Relaxed structures: amorphous SiO2/HfO2 with an oxide layer of 75% W and 25% Ta

Each slab has the added oxide between SiO2 below and HfO2 above. Learned potentials melted, quenched and relaxed it. DFT then relaxed only its middle, for up to 12 steps.

A slab (Hf24O119Si24Ta2W6), relaxed in r2SCAN:
175
Lattice="10.5 0 0 0 10.5 0 0 0 31" pbc="T T F"
O 6.931 1.698 5.426
O 7.755 9.486 5.65
O 6.355 4.455 5.655
O 8.863 3.273 5.775
O 6.727 7.056 5.925
O 9.401 7.14 6.013
Si 7.271 3.165 6.07
Si 6.895 0.259 6.227
O 5.298 10.439 6.229
O 0.881 2.665 6.263
O 4.234 6.1 6.34
Si 8.002 7.991 6.311
Si 5.842 5.8 6.47
O 1.516 6.285 6.478
O 3.029 1.208 6.847
Si 10.006 3.238 6.912
O 3.01 3.944 6.87
Si 10.464 6.344 7.019
Si 2.876 5.554 7.063
Si 2.219 2.569 7.181
Si 4.367 0.51 7.433
O 10.113 4.796 7.358
O 7.133 3.147 7.682
O 7.339 0.576 7.786
O 8.03 8.326 7.896
O 6.109 5.636 8.058
O 9.803 2.257 8.23
O 5.075 1.674 8.335
O 10.271 7.116 8.443
O 4.183 9.731 8.395
Si 6.678 1.872 8.553
O 2.779 5.827 8.663
O 1.797 2.549 8.761
Si 8.895 7.682 9.101
Si 0.348 2.665 9.442
Si 6.55 6.228 9.517
O 8.145 6.298 9.512
Si 3.584 9.439 9.919
O 0.004 4.136 9.991
O 6.11 7.732 10.034
O 6.925 2.013 10.149
O 3.152 7.893 10.139
Si 2.612 6.381 10.156
O 2.243 10.306 10.251
O 9.378 8.42 10.376
O 0.484 1.785 10.738
O 6.056 5.249 10.679
O 1.144 6.295 10.857
O 3.46 5.335 11.04
O 4.822 9.713 10.973
Si 1.193 0.467 11.334
Si 0.239 5.032 11.297
Si 6.092 8.75 11.32
O 7.496 9.556 11.552
Si 6.453 2.457 11.654
O 5 3.213 11.689
Si 4.836 4.823 11.654
Si 9.086 9.203 11.729
O 10.296 10.231 11.662
O 9.327 5.459 11.938
O 7.609 3.42 12.251
O 0.961 4.137 12.505
O 2.027 0.755 12.65
O 6.225 1.209 12.67
O 5.895 7.959 12.744
Si 8.331 4.678 12.968
O 4.888 5.482 13.127
O 9.378 8.429 13.125
O 7.4 5.719 13.697
O 9.383 4 14.065
W 5.727 6.787 14.209
O 0.427 10.364 14.235
O 3.608 0.34 14.34
Si 1.932 0.614 14.341
W 5.35 0.948 14.341
W 0.714 3.832 14.328
Si 10.468 8.836 14.269
O 1.303 7.922 14.409
O 1.653 2.3 14.554
O 1.543 5.254 14.854
O 4.314 7.477 14.926
O 5.38 2.433 15.189
O 6.303 10.333 15.22
O 7.004 7.511 15.488
O 5.528 5.358 15.696
O 9.696 8.436 15.656
O 1.944 0.191 16.06
O 0.057 3.602 16.24
Hf 1.507 7.133 16.211
Ta 8.513 7.286 16.579
O 10.304 6.226 16.755
O 9.859 0.325 16.967
O 2.876 5.835 16.969
W 4.639 5.523 17.232
O 8.097 5.459 17.231
W 9.597 4.377 17.537
W 0.913 0.113 17.586
O 1.449 8.523 17.672
O 8.608 3.006 18.084
O 4.895 4.002 18.078
O 5.162 6.977 18.11
O 8.389 8.207 18.147
O 1.323 1.771 18.179
O 0.037 4.587 19.06
O 0.407 9.992 19.42
O 3.299 9.311 19.745
O 6.591 1.491 19.825
O 3.122 4.052 19.833
O 3.306 1.556 19.892
O 6.659 4.002 19.921
O 6.831 6.725 19.937
O 3.094 6.818 19.864
O 10.106 7.224 19.936
O 6.631 9.174 19.869
Hf 1.588 2.736 20.011
Hf 1.535 8.238 19.988
O 10.132 1.983 20.14
Hf 8.216 2.71 20.126
Hf 4.891 2.94 20.093
Hf 4.882 8.023 20.09
Ta 8.245 8.012 20.102
O 8.657 9.544 21.209
Hf 3.257 0.159 21.35
Hf 6.63 0.17 21.334
Hf 10.308 0.33 21.304
O 8.627 4.35 21.342
Hf 3.086 5.435 21.329
Hf 10.236 5.618 21.327
O 1.253 4.317 21.419
Hf 6.69 5.365 21.393
O 4.872 4.311 21.602
O 1.459 9.523 21.588
O 4.936 9.504 21.626
O 4.945 6.812 21.741
O 8.331 1.493 21.818
O 1.536 1.574 21.762
O 4.986 1.572 21.808
O 1.427 6.855 21.777
O 8.421 6.883 21.813
O 3.194 0.432 23.465
O 6.697 0.433 23.465
O 10.192 0.427 23.462
O 3.189 5.681 23.463
O 6.695 5.684 23.46
O 10.198 5.677 23.461
O 3.195 2.958 23.654
O 6.694 2.959 23.651
O 10.194 2.953 23.657
O 3.195 8.208 23.654
O 6.694 8.21 23.652
O 10.196 8.204 23.654
Hf 1.445 1.839 23.946
Hf 4.944 1.842 23.946
Hf 8.443 1.84 23.947
Hf 1.444 7.088 23.947
Hf 4.943 7.093 23.944
Hf 8.443 7.091 23.942
Hf 3.194 4.425 25.045
Hf 6.694 4.426 25.042
Hf 10.194 4.425 25.046
Hf 3.195 9.675 25.047
Hf 6.695 9.676 25.045
Hf 10.194 9.673 25.045
O 1.442 0.465 25.417
O 4.945 0.467 25.417
O 8.445 0.467 25.421
O 1.442 5.715 25.422
O 4.943 5.717 25.413
O 8.444 5.718 25.413
O 1.446 3.274 25.472
O 4.945 3.276 25.471
O 8.441 3.277 25.472
O 1.445 8.524 25.473
O 4.945 8.525 25.473
O 8.443 8.525 25.469

A slab (Hf24O119Si24Ta2W6), relaxed in r2SCAN:
175
Lattice="10.5 0 0 0 10.5 0 0 0 31" pbc="T T F"
O 0.493 5.216 5.404
O 2.573 7.153 5.592
O 10.473 7.84 5.847
O 10.097 2.412 6.007
Si 1.056 6.641 6.029
O 5.292 7.533 6.111
O 3.752 9.564 6.144
O 7.954 8.522 6.257
Si 0.107 3.94 6.396
Si 3.743 7.962 6.444
O 7.368 5.939 6.471
O 5.491 1.182 6.61
Si 6.806 7.455 6.727
O 10.063 10.273 6.734
Si 9.496 8.738 6.799
O 2.925 1.389 6.883
Si 4.159 0.345 7.036
O 8.011 1.134 7.144
Si 9.605 1.288 7.116
O 1.523 3.655 7.1
O 6.892 3.44 7.264
O 9.396 4.462 7.333
Si 6.64 1.864 7.541
Si 7.82 4.749 7.497
O 1.114 6.364 7.621
Si 2.595 2.684 7.773
O 3.295 7.754 8.008
O 3.906 3.559 8.092
O 6.683 7.696 8.339
O 9.544 8.254 8.36
O 10.08 1.79 8.61
O 5.128 5.672 8.56
O 4.412 10.347 8.572
Si 2.109 6.927 8.753
O 7.615 5.301 9.015
O 6.284 1.548 9.107
O 2.072 2.208 9.21
Si 4.027 4.717 9.213
Si 6.416 6.373 9.223
O 2.719 5.626 9.495
Si 5.311 0.432 9.795
O 1.243 7.851 9.759
Si 10.114 7.941 9.847
Si 0.608 2.068 9.855
O 4.523 4.003 10.544
O 9.602 6.562 10.55
O 6.338 10.002 10.696
O 0.457 0.766 10.762
O 4.189 0.934 10.84
O 6.154 6.673 10.794
O 9.587 9.095 10.831
O 0.477 3.313 10.896
Si 9.882 10.459 11.63
O 8.426 0.693 11.848
Si 9.308 5.995 12.043
Si 4.031 4.129 12.076
O 2.513 4.671 12.12
O 7.867 5.236 12.114
Si 6.965 10.486 12.136
Si 6.409 5.967 12.246
Si 1.066 3.926 12.316
Si 4.196 1.121 12.451
O 4.074 2.688 12.741
O 5.157 5.08 12.736
O 10.486 5.098 12.65
O 5.725 0.716 12.89
O 2.883 0.337 13.048
O 0.194 10.159 12.995
O 9.189 7.295 13.054
O 7.45 9.384 13.24
O 6.551 7.047 13.43
O 1.245 2.873 13.514
Si 1.507 10.476 13.864
W 7.966 7.965 14.291
O 4.483 9.081 14.825
O 1.808 9.164 14.776
O 1.099 0.985 15.079
O 3.712 2.001 15.122
O 2.395 6.805 15.122
O 8.369 6.265 15.243
O 2.264 4.383 15.321
O 9.207 8.974 15.288
W 2.128 2.537 15.373
O 7.741 3.523 15.749
W 3.217 8.425 15.734
O 6.816 8.131 15.828
O 10.325 4.581 15.966
O 6.075 0.596 16.066
W 1.275 5.782 16.191
W 8.488 4.872 16.436
O 0.155 7.155 16.611
O 4.375 7.108 16.695
O 2.095 2.414 17.215
Ta 9.517 8.864 17.213
O 6.867 5.714 17.366
Ta 6.036 7.428 17.365
O 3.035 9.254 17.354
W 6.305 0.606 17.736
O 2.052 5.573 17.733
O 8.273 10.161 17.859
O 7.334 2.078 18.021
O 8.91 4.641 18.24
O 8.422 7.661 18.213
O 6.004 9.217 18.228
O 0.484 9.386 18.153
O 4.694 1.152 18.553
Hf 2.844 2.299 19.094
Hf 2.338 8.95 19.256
O 3.776 4.095 19.375
O 6.207 7.152 19.447
O 3.561 7.263 19.464
O 1.321 3.721 19.609
O 6.362 3.95 19.593
Hf 7.617 5.562 19.582
O 1.074 7.303 19.567
O 1.879 0.512 19.669
Hf 2.365 5.59 19.835
Hf 7.625 8.909 19.806
O 6.881 0.411 19.971
Hf 7.68 2.41 19.979
O 9.565 1.829 20.352
O 8.636 4.175 20.75
O 8.551 7.031 20.662
O 3.945 9.374 20.681
O 9.383 9.426 20.658
Hf 0.339 0.396 21.004
O 3.948 2.065 20.956
Hf 5.123 0.435 21.066
Hf 0.013 3.66 21.089
Hf 4.979 3.964 21.067
Hf 4.906 7.351 21.051
Hf 10.378 7.548 21.123
O 3.712 5.637 21.408
O 0.889 5.596 21.468
O 6.28 5.665 21.523
O 6.376 8.949 21.513
O 1.259 9.087 21.535
O 6.428 2.248 21.6
O 1.181 2.105 21.699
O 5.203 0.37 23.218
O 10.454 0.367 23.214
O 5.204 3.873 23.221
O 10.455 3.868 23.21
O 5.203 7.369 23.221
O 10.452 7.367 23.211
O 2.483 0.366 23.418
O 7.733 0.366 23.404
O 2.485 3.865 23.415
O 7.734 3.866 23.406
O 2.484 7.368 23.416
O 7.73 7.364 23.412
Hf 1.371 2.116 23.7
Hf 6.619 2.115 23.696
Hf 1.371 5.616 23.696
Hf 6.616 5.614 23.703
Hf 1.37 9.115 23.699
Hf 6.618 9.116 23.698
Hf 3.958 0.366 24.806
Hf 9.204 0.364 24.796
Hf 3.956 3.866 24.807
Hf 9.207 3.863 24.795
Hf 3.956 7.366 24.808
Hf 9.207 7.362 24.797
O 0.002 2.119 25.17
O 2.811 2.116 25.232
O 5.254 2.119 25.172
O 8.06 2.114 25.219
O 0.002 5.613 25.167
O 2.81 5.617 25.227
O 5.253 5.617 25.182
O 8.061 5.612 25.225
O 0.003 9.112 25.171
O 2.812 9.117 25.231
O 5.255 9.118 25.177
O 8.062 9.117 25.22

A slab (Hf24O119Si24Ta2W6), relaxed in r2SCAN:
175
Lattice="10.5 0 0 0 10.5 0 0 0 31" pbc="T T F"
O 1.396 0.926 5.458
O 4.021 1.155 5.5
O 2.792 8.955 5.505
O 6.609 2.054 5.654
O 0.823 3.657 5.763
Si 2.76 0.124 5.918
O 9.337 1.757 5.905
O 4.731 3.863 6.028
O 4.261 6.503 5.955
Si 0.438 2.083 6.148
Si 5.057 2.26 6.186
Si 2.963 7.455 6.336
O 1.676 6.366 6.353
O 9.622 5.495 6.565
Si 7.914 2.068 6.659
Si 0.707 5.04 6.702
Si 5.08 5.308 6.753
O 6.716 5.609 6.766
Si 8.201 5.135 7.335
O 8.079 3.522 7.363
O 2.84 0.066 7.537
O 0.707 1.94 7.73
O 7.493 1.018 7.849
O 5.08 1.998 7.799
O 3.342 8.028 7.813
O 5.368 9.921 8.112
O 1.086 4.467 8.214
O 4.499 5.243 8.283
Si 3.788 9.513 8.306
Si 6.01 0.874 8.528
O 8.447 5.785 8.792
Si 0.792 3.009 8.933
O 9.844 3.011 9.649
O 9.131 8.244 9.81
Si 4.705 5.076 9.874
O 3.527 9.479 9.875
O 1.802 2.304 9.991
O 0.955 9.66 10.032
O 9.102 0.401 10.145
O 5.998 1.37 10.089
Si 8.938 6.64 10.059
O 5.985 4.095 10.208
O 3.398 4.35 10.483
Si 9.924 9.529 10.463
O 10.328 6.009 10.559
O 4.787 6.542 10.601
Si 9.349 1.904 10.727
Si 6.423 2.699 10.942
Si 2.368 9.234 11.009
O 1.714 7.698 11.195
O 7.988 2.555 11.282
O 7.899 6.47 11.326
O 6.295 8.551 11.449
Si 1.622 1.634 11.483
Si 0.83 6.498 11.73
Si 4.877 7.732 11.707
O 2.258 0.198 11.812
O 0.031 1.748 11.84
Si 2.813 4.203 11.98
O 9.863 9.36 12.112
O 1.6 5.188 12.21
O 3.661 8.609 12.159
Si 7.174 7.497 12.326
O 2.443 2.693 12.412
O 5.784 2.759 12.45
O 3.996 4.637 13
O 0.001 6.968 13.05
O 5.763 6.9 13.057
Si 9.738 8.342 13.337
O 8.142 8.013 13.5
Si 5.094 3.638 13.591
O 2.377 0.118 14.48
O 4.356 2.501 14.532
O 5.972 4.634 14.553
O 10.284 8.914 14.765
O 0.375 3.935 14.948
O 3.769 6.562 15.108
W 5.439 6.376 15.191
O 5.046 10.447 15.216
W 3.558 1.023 15.267
O 6.174 8.061 15.443
O 8.251 9.669 16.085
O 9.232 2.237 16.222
O 2.215 2.274 16.212
Ta 6.399 9.713 16.442
Ta 0.408 3.291 16.531
W 10.029 9.246 16.594
O 5.683 5.999 16.944
O 0.322 0.216 16.953
O 0.85 7.908 17.039
O 6.866 1.098 17.089
O 0.293 5.249 17.137
O 3.797 0.779 17.196
O 4.64 3.613 17.493
O 7.094 3.858 17.53
W 8.042 2.391 17.648
W 3.39 2.481 17.868
O 2.763 6.213 18.01
O 5.879 9.13 18.061
O 1.937 3.528 18.238
W 1.101 6.455 18.179
O 9.259 8.751 18.21
O 9.633 3.379 18.276
Hf 5.896 5.135 18.78
O 8.05 1.913 19.458
O 3.652 2.165 19.625
O 6.503 6.855 19.599
O 0.825 7.725 19.715
O 0.731 5.261 19.841
O 7.548 4.666 20.018
O 4.19 4.905 19.987
O 3.939 7.693 20.072
O 4.074 10.17 20.119
O 0.694 10.266 20.086
Hf 5.702 8.829 20.189
Hf 9.476 9.093 20.195
O 7.581 9.81 20.194
O 0.632 2.681 20.334
Hf 9.297 3.585 20.322
Hf 2.35 3.743 20.424
Hf 2.402 9.001 20.507
O 5.907 2.126 21.332
O 9.211 7.416 21.252
Hf 7.491 0.961 21.496
Hf 7.398 6.16 21.482
Hf 0.609 1.139 21.625
Hf 4.228 1.127 21.561
Hf 4.175 6.314 21.572
Hf 0.548 6.41 21.559
O 9.156 2.185 21.756
O 2.523 2.308 21.848
O 5.877 7.569 21.829
O 9.419 4.969 21.93
O 2.208 7.567 21.902
O 2.3 5.043 21.967
O 5.802 10.183 22.017
O 9.447 10.196 21.987
O 5.803 5.057 22.075
O 2.321 10.273 22.062
O 0.582 0.88 23.671
O 4.091 0.88 23.674
O 7.581 0.881 23.674
O 0.586 6.132 23.671
O 4.089 6.129 23.672
O 7.583 6.131 23.672
O 0.586 3.6 23.86
O 4.088 3.599 23.863
O 7.59 3.601 23.864
O 7.58 8.85 23.873
O 0.582 8.852 23.875
O 4.085 8.851 23.872
Hf 2.337 4.715 24.149
Hf 5.838 4.717 24.149
Hf 9.337 4.715 24.151
Hf 2.333 9.963 24.156
Hf 5.833 9.967 24.161
Hf 9.33 9.964 24.158
Hf 0.584 2.128 25.255
Hf 4.086 2.128 25.256
Hf 7.586 2.129 25.258
Hf 0.582 7.374 25.261
Hf 4.084 7.375 25.261
Hf 7.58 7.375 25.262
O 2.334 0.829 25.628
O 5.834 0.832 25.637
O 9.331 0.829 25.63
O 2.333 6.075 25.627
O 5.835 6.077 25.631
O 9.334 6.077 25.629
O 2.334 3.27 25.674
O 5.836 3.275 25.676
O 9.338 3.273 25.68
O 2.333 8.518 25.683
O 5.831 8.522 25.69
O 9.329 8.519 25.685

A slab (Hf24O119Si24Ta2W6), relaxed in r2SCAN:
175
Lattice="10.5 0 0 0 10.5 0 0 0 30" pbc="T T F"
O 1.267 0.123 5.008
O 0.49 7.967 5.113
O 6.557 0.323 5.203
O 2.345 2.781 5.18
O 9.202 10.196 5.249
O 3.813 0.568 5.32
O 9.549 5.747 5.501
Si 2.338 1.19 5.638
O 5.148 8.707 5.609
Si 0.176 9.542 5.58
O 1.743 5.409 5.666
O 7.135 4.186 5.826
O 4.388 4.452 5.894
Si 0.481 6.482 5.899
O 7.004 6.656 5.922
Si 5.132 10.328 5.866
Si 2.765 4.144 6.035
Si 7.849 10.387 6.134
Si 8.097 5.47 6.202
Si 6.256 7.944 6.541
Si 5.749 4.013 6.717
O 7.51 8.94 6.804
O 1.971 1.234 7.221
O 0.181 9.492 7.195
O 5.652 2.505 7.271
O 7.8 0.941 7.395
O 5.297 0.058 7.491
O 0.517 6.892 7.473
O 2.685 3.723 7.606
O 8.501 5.274 7.777
O 5.387 7.601 7.871
Si 6.307 1.23 8.043
O 5.978 4.854 8.107
Si 0.326 8.301 8.263
Si 2.272 2.344 8.351
Si 7.387 4.959 8.896
O 9.496 7.901 9.125
O 3.528 1.728 9.248
O 1.008 2.878 9.267
O 1.497 8.62 9.283
Si 4.929 7.842 9.421
O 6.562 1.472 9.618
O 7.834 3.618 9.64
O 7.606 6.167 9.927
O 10.211 5.377 9.951
O 4.426 6.387 9.968
O 6.227 8.59 10.049
O 3.744 8.809 10.041
Si 9.166 6.636 10.107
Si 0.75 4.153 10.295
O 2.208 4.853 10.435
Si 7.237 2.549 10.675
Si 3.86 1.138 10.755
O 2.505 0.253 11.009
Si 3.333 5.836 11.035
W 2.07 8.936 11.051
O 5.19 0.269 11.237
O 0.17 9.29 11.288
Si 6.255 9.482 11.396
O 8.478 1.999 11.562
O 6.154 3.252 11.647
O 2.477 7.172 11.558
O 9.166 7.236 11.599
O 3.729 2.427 11.701
O 0.208 3.477 11.661
O 7.88 9.646 11.713
Si 9.276 8.795 12.028
O 4.167 5.006 12.145
Si 4.723 3.488 12.414
Si 9.676 2.574 12.522
O 5.583 8.623 12.589
O 2.048 9.323 12.97
O 0.052 1.297 13.116
O 9.623 8.744 13.617
O 9.05 3.438 13.725
W 1.445 0.316 13.9
O 4.764 3.217 13.984
O 7.468 7.433 14.07
O 2.809 1.393 14.22
W 5.678 8.052 14.391
O 9.617 6.121 14.61
Si 8.978 7.62 14.646
O 3.921 8.549 14.677
O 5.209 6.473 15.184
Ta 9.015 4.446 15.381
O 0.959 10.303 15.43
O 6.287 9.156 15.612
O 5.545 1.313 15.708
W 3.913 2.618 15.658
O 2.706 3.913 15.717
O 9.086 8.273 16.127
O 7.971 2.769 16.212
O 7.552 5.265 16.249
O 0.024 4.022 16.294
O 1.73 7.109 16.292
Hf 3.581 7.634 16.482
O 3.145 1.533 16.832
O 5.17 3.474 16.788
W 6.697 1.811 17.036
Hf 1.581 5.281 17.026
Hf 5.761 5.493 17.171
O 7.525 0.264 17.277
O 3.673 5.719 17.282
O 3.924 9.396 17.407
O 10.05 6.256 17.486
O 5.545 7.435 17.52
Hf 6.011 9.349 17.768
W 9.644 7.929 17.933
O 0.421 9.143 18.193
O 5.255 0.899 18.386
O 7.944 8.456 18.575
Hf 3.267 0.435 18.681
O 6.902 2.526 18.802
O 1.495 5.152 18.933
O 6.606 5.235 18.997
O 1.75 1.712 19.134
Hf 8.197 3.899 19.673
O 5.734 9.091 19.742
O 2.683 9.218 19.709
O 10.087 7.383 19.766
O 9.576 2.406 19.931
Hf 5.624 1.928 20.543
O 4.623 3.679 20.497
O 9.329 5.141 20.506
Hf 0.704 9.001 20.464
O 9.431 9.849 20.529
O 4.107 0.604 20.618
Ta 0.734 2.053 20.648
Hf 0.672 5.66 20.624
Hf 7.673 9.025 20.628
Hf 5.509 5.448 20.75
O 4.259 6.945 20.732
Hf 4.211 8.876 20.99
O 6.917 0.347 21.233
O 1.438 3.723 21.209
O 7.044 3.682 21.217
O 1.352 0.322 21.29
O 7.043 7.21 21.271
O 1.616 7.343 21.288
O 5.625 5.508 22.841
O 5.628 9.004 22.849
O 0.381 2.009 22.851
O 5.627 2.014 22.856
O 0.373 5.513 22.854
O 0.374 9.003 22.856
O 2.905 2.007 23.049
O 8.154 2.011 23.044
O 2.899 5.508 23.043
O 2.902 9.006 23.044
O 8.152 5.511 23.053
O 8.153 9.012 23.057
Hf 1.79 0.257 23.335
Hf 7.041 0.261 23.34
Hf 1.789 3.757 23.334
Hf 7.038 3.761 23.334
Hf 1.784 7.258 23.338
Hf 7.04 7.26 23.334
Hf 4.373 2.008 24.439
Hf 9.625 2.01 24.433
Hf 4.375 5.507 24.426
Hf 9.623 5.51 24.441
Hf 4.373 9.005 24.431
Hf 9.625 9.009 24.443
O 0.418 0.26 24.806
O 5.667 0.257 24.807
O 0.418 3.761 24.806
O 5.667 3.764 24.806
O 0.417 7.26 24.816
O 5.666 7.254 24.802
O 3.227 0.256 24.862
O 8.478 0.266 24.868
O 3.227 3.759 24.86
O 8.476 3.758 24.863
O 3.226 7.258 24.858
O 8.475 7.261 24.868

A slab (Hf24O119Si24Ta2W6), relaxed in r2SCAN:
175
Lattice="10.5 0 0 0 10.5 0 0 0 31" pbc="T T F"
O 7.506 3.908 5.443
O 5.923 6.235 5.633
O 10.264 2.8 5.721
Si 8.931 3.667 6.229
Si 6.281 4.722 6.205
O 4.933 3.802 6.277
O 3.517 6.931 6.262
O 5.306 8.948 6.275
O 1.143 0.468 6.351
O 2.437 2.69 6.357
O 9.44 5.187 6.539
Si 5.055 7.336 6.499
O 4.754 1.205 6.569
Si 0.943 2.064 6.636
O 1.452 8.335 6.757
Si 3.985 2.627 6.906
O 1.377 5.684 7.082
Si 4.836 10.209 7.233
Si 2.263 7.018 7.265
Si 1.723 9.815 7.336
O 8.547 2.899 7.612
O 6.855 5.044 7.694
O 3.308 9.922 7.661
Si 10.419 5.594 7.761
O 5.298 7.05 8.086
O 0.447 2.175 8.206
O 3.798 2.827 8.51
O 10.167 6.987 8.537
O 5.816 10.239 8.539
Si 6.586 6.3 8.678
O 7.691 7.498 8.743
Si 9.658 3 8.791
O 2.628 7.058 8.846
O 1.031 9.946 8.758
O 10.247 4.505 8.943
Si 9.093 7.601 9.568
Si 5.802 0.52 9.963
O 6.052 5.601 10.045
O 6.817 1.765 10.113
Si 3.635 2.501 10.081
O 9.611 9.049 10.062
O 4.318 1.053 10.248
O 9.251 2.461 10.241
Si 0.682 9.459 10.256
Si 2.96 7.463 10.353
O 4.173 8.524 10.516
O 2.191 2.3 10.803
O 4.399 3.683 10.826
O 1.581 8.202 10.817
O 8.86 6.795 10.949
Si 4.883 5.182 11.109
O 3.558 6.148 11.115
O 6.183 9.996 11.144
Si 7.969 2.171 11.187
O 0.842 0.14 11.345
Si 5.325 8.72 11.619
O 6.414 7.541 11.692
Si 1.837 1.238 11.994
O 7.623 3.522 12.015
O 8.238 0.93 12.178
Si 7.939 7.3 12.188
O 5.559 5.09 12.577
O 3.167 0.653 12.778
O 8.436 8.717 12.799
Si 7.045 4.654 13.027
O 4.689 8.873 13.089
O 7.938 6.01 13.167
Si 8.142 10.254 13.287
O 1.279 1.886 13.398
O 6.703 10.261 14.057
O 9.303 0.128 14.336
O 3.589 2.965 14.335
Si 5.264 9.612 14.396
W 2.822 1.481 14.529
O 6.991 4.03 14.515
O 1.117 8.876 14.638
O 4.241 0.2 15.009
O 5.395 8.398 15.516
Ta 0.015 9.838 15.544
O 1.237 0.933 15.77
O 9.015 8.529 15.979
O 8.735 2.367 16.168
W 7.289 3.268 16.176
O 5.962 2.088 16.336
O 2.244 4.87 16.289
O 8.568 5.676 16.307
O 3.179 1.781 16.593
O 5.464 5.817 16.594
O 0.387 7 16.899
W 5.129 7.411 17.041
W 8.919 7.149 17.112
O 3.295 7.249 17.058
W 1.815 5.987 17.482
O 6.325 10.094 17.513
O 0.5 9.919 17.55
W 1.808 0.917 17.701
Hf 4.89 0.965 17.702
O 7.129 7.599 17.69
O 7.164 4.056 17.759
O 3.315 10.024 17.783
O 0.663 2.155 18.281
O 0.523 4.883 18.355
O 3.14 1.776 18.962
O 9.317 7.496 18.961
O 4.995 7.836 18.969
O 2.79 5.563 19.082
O 5.495 2.422 19.216
Hf 6.91 9.209 19.219
O 8.788 2.501 19.419
O 1.763 7.903 19.362
O 8.733 10.111 19.406
O 1.632 0.016 19.618
O 5.388 5.007 19.573
O 8.806 4.956 19.621
O 5.183 10.324 19.613
Ta 10.384 3.66 19.7
Hf 0.054 9.1 19.717
Hf 3.388 9.177 19.732
Hf 3.739 3.754 19.76
Hf 7.105 3.792 19.791
O 1.788 3.45 20.199
O 7.09 7.584 20.619
Hf 8.771 1.062 20.942
Hf 1.903 6.452 20.907
Hf 5.339 6.479 20.919
Hf 8.85 6.469 20.924
Hf 1.965 1.527 21.043
Hf 5.4 1.223 21.055
O 3.606 7.652 21.137
O 10.496 2.245 21.169
O 0.06 7.586 21.166
O 7.075 2.369 21.272
O 0.12 5.049 21.281
O 3.805 2.492 21.37
O 3.573 5.125 21.42
O 7.065 5.16 21.445
O 10.393 10.225 21.42
O 7.033 10.312 21.359
O 3.47 10.412 21.415
O 1.812 0.987 23.072
O 5.313 0.991 23.072
O 8.813 0.986 23.073
O 1.811 6.235 23.056
O 5.309 6.239 23.055
O 8.815 6.235 23.059
O 1.812 3.705 23.257
O 5.314 3.71 23.259
O 8.816 3.705 23.255
O 1.812 8.96 23.263
O 5.314 8.964 23.267
O 8.812 8.96 23.263
Hf 0.065 4.822 23.538
Hf 3.562 4.821 23.537
Hf 7.066 4.822 23.535
Hf 0.062 10.074 23.555
Hf 3.562 10.074 23.554
Hf 7.064 10.075 23.556
Hf 1.811 7.481 24.645
Hf 5.312 7.482 24.645
Hf 8.812 7.483 24.646
Hf 1.813 2.237 24.654
Hf 5.314 2.24 24.654
Hf 8.815 2.24 24.654
O 0.066 0.94 25.031
O 3.564 0.94 25.03
O 7.064 0.942 25.031
O 0.066 6.186 25.015
O 3.561 6.185 25.013
O 7.061 6.187 25.009
O 0.063 3.384 25.073
O 3.562 3.383 25.07
O 7.066 3.384 25.069
O 0.06 8.627 25.076
O 3.561 8.626 25.074
O 7.063 8.628 25.078
